Relaxed structures from a DFT study of the aqueous cleavage of the Ge-Si bond of GeH(GeH3)2-SiH3 (a cluster model of SiGe) by HF; 3 further explicit waters

They can include metastable forms and fragments. Learned potentials proposed many of the starting structures.

The reactants' complex (1 F, 3 Ge, 17 H, 3 O and 1 Si atoms, singlet), relaxed in B3LYP-D4 in a continuum of water:
25
pbc="F F F"
Ge -0.933 1.321 -0.632
Ge -0.099 0.621 1.553
Ge -1.446 -1.24 2.373
Si -0.169 2.452 3.088
F -0.32 -2.345 -3.094
O 0.699 -2.44 -0.907
O 2.403 -0.419 -1.321
O 1.066 0.016 -3.699
H -1.305 0.102 -1.498
H -2.2 2.183 -0.446
H 0.113 2.162 -1.394
H 1.367 0.145 1.421
H -1.416 -2.413 1.367
H -2.915 -0.801 2.544
H -0.931 -1.76 3.731
H 0.648 3.593 2.593
H 0.35 2.051 4.423
H -1.571 2.918 3.252
H 0.077 -2.406 -2.151
H 1.355 -1.684 -0.939
H 0.066 -2.214 -0.205
H 1.981 -0.146 -2.173
H 2.221 0.305 -0.703
H 0.468 0.769 -3.574
H 0.491 -0.772 -3.61

The products' complex (1 F, 3 Ge, 17 H, 3 O and 1 Si atoms, singlet), relaxed in B3LYP-D4 in a continuum of water:
25
pbc="F F F"
Ge 2.421 0.672 -0.439
Ge 1.363 -1.45 0.147
Ge -0.825 -2.02 -0.784
Si -0.7 1.507 -3.01
F 1.061 -1.327 1.973
O -1.547 1.382 1.429
O 0.915 1.439 2.799
O -1.645 -1.11 2.632
H 3.519 1 0.589
H 1.378 1.8 -0.474
H 3.05 0.51 -1.836
H 2.35 -2.639 0.124
H -1.738 -0.784 -0.794
H -0.615 -2.52 -2.224
H -1.464 -3.134 0.066
H 0.07 2.644 -3.572
H -1.263 1.894 -1.695
H 0.196 0.338 -2.843
H -1.698 0.472 1.78
H -1.806 1.153 -3.935
H -1.412 1.26 0.476
H 1.149 0.507 2.651
H 0.075 1.536 2.298
H -0.703 -1.314 2.468
H -2.131 -1.814 2.176
